Relaxed crystal structures

La3AlO6 (Cmc21), relaxed in r2SCAN:
{"group": "Cmc2_1", "cell": {"a": 9.367, "b": 11.782, "c": 5.637}, "sites": [["La", "4a", 0, 0.1062, 0], ["La", "8b", 0.1929, 0.3924, 0.0357], ["Al", "4a", 0, 0.307, 0.5763], ["O", "4a", 0, 0.2875, 0.2642], ["O", "4a", 0, 0.4487, 0.6876], ["O", "8b", 0.147, 0.2418, 0.726], ["O", "8b", 0.159, 0.0107, 0.2715]]}

Al4B6O15 (R3), relaxed in r2SCAN:
{"group": "R3", "cell": {"a": 11.44, "c": 6.48}, "sites": [["Al", "3a", 0, 0, 0], ["Al", "9b", 0.0243, 0.7675, 0.0578], ["B", "9b", 0.185, 0.0422, 0.3136], ["B", "9b", 0.1968, 0.1356, 0.6579], ["O", "9b", 0.0578, 0.155, 0.1805], ["O", "9b", 0.0702, 0.6844, 0.2594], ["O", "9b", 0.1549, 0.1176, 0.8594], ["O", "9b", 0.1622, 0.0274, 0.5254], ["O", "9b", 0.1748, 0.7979, 0.8999]]}

AlTi2O5 (C2/m), relaxed in r2SCAN:
{"group": "C2/m", "cell": {"a": 9.675, "b": 3.72, "c": 9.651, "beta": 90.92}, "sites": [["Al", "4i", 0.1914, 0, 0.2495], ["Ti", "4i", 0.1308, 0, 0.5661], ["Ti", "4i", 0.1348, 0, 0.9307], ["O", "4i", 0.7426, 0, 0.2476], ["O", "4i", 0.0517, 0, 0.116], ["O", "4i", 0.0546, 0, 0.3788], ["O", "4i", 0.3089, 0, 0.0845], ["O", "4i", 0.3143, 0, 0.4156]]}

AlTi2O5 (Cmcm), no spin, relaxed in r2SCAN:
{"group": "Cmcm", "cell": {"a": 3.767, "b": 9.478, "c": 9.657}, "sites": [["Al", "4c", 0, 0.1865, 0.25], ["Ti", "8f", 0, 0.1422, 0.5635], ["O", "4c", 0, 0.7373, 0.25], ["O", "8f", 0, 0.0485, 0.1165], ["O", "8f", 0, 0.3108, 0.0892]]}
